Relaxed point defects in HfThN2 (R-3m)

Each is one defect in a periodic cell, named by the atoms that it adds and removes. Nearby atoms may have rearranged, and its site needn't be the most stable one. Unless it was free, the lattice is the bulk crystal's, which may come from another functional.

One N vacancy (Hf16N31Th16), relaxed in r2SCAN:
63
Lattice="6.6333 -3.8297 -5.9031 0 7.6594 -5.9031 6.6333 3.8297 5.9031" pbc="T T T"
Th 6.633 0.004 -8.848
Th 3.32 5.743 -8.848
Th 9.947 5.743 -8.848
N 6.633 -1.919 -7.095
N 4.967 0.945 -7.085
N 8.299 0.945 -7.085
N 3.302 3.829 -7.085
N 9.964 3.829 -7.085
N 1.655 6.704 -7.095
N 4.969 6.715 -7.085
N 8.298 6.715 -7.085
N 11.612 6.704 -7.095
Hf 6.633 1.819 -5.855
Hf 3.326 1.92 -5.906
Hf 9.94 1.92 -5.906
Hf 4.892 4.835 -5.855
Hf 8.375 4.835 -5.855
Hf 6.633 7.648 -5.906
N 6.633 -0.002 -4.734
N 4.993 2.883 -4.746
N 8.274 2.883 -4.746
N 3.315 5.746 -4.734
N 6.633 5.724 -4.746
N 9.952 5.746 -4.734
Th 6.633 -1.892 -2.98
Th 6.633 3.83 -2.978
Th 1.678 6.691 -2.98
Th 11.589 6.691 -2.98
Th 4.974 0.958 -2.939
Th 8.293 0.958 -2.939
Th 3.316 3.828 -2.939
Th 9.95 3.828 -2.939
Th 4.976 6.703 -2.939
Th 8.291 6.703 -2.939
N 3.321 1.918 -1.19
N 6.633 1.917 -1.19
N 9.945 1.918 -1.19
N 4.976 4.786 -1.19
N 8.29 4.786 -1.19
N 6.633 7.654 -1.19
Hf 3.314 0.015 -0.008
Hf 9.953 0.015 -0.008
Hf 1.67 2.862 -0.008
Hf 4.981 2.876 0.004
Hf 8.286 2.876 0.004
Hf 11.597 2.862 -0.008
Hf 6.633 5.738 0.004
Hf 4.99 8.612 -0.008
Hf 8.277 8.612 -0.008
N 1.654 0.955 1.193
N 4.975 0.96 1.191
N 8.292 0.96 1.191
N 11.613 0.955 1.193
N 3.319 3.828 1.191
N 6.633 3.83 1.189
N 9.948 3.828 1.191
N 4.978 6.701 1.191
N 8.289 6.701 1.191
N 6.633 9.58 1.193
Th 6.633 1.916 2.943
Th 4.976 4.787 2.943
Th 8.29 4.787 2.943
Hf 6.633 3.83 5.889
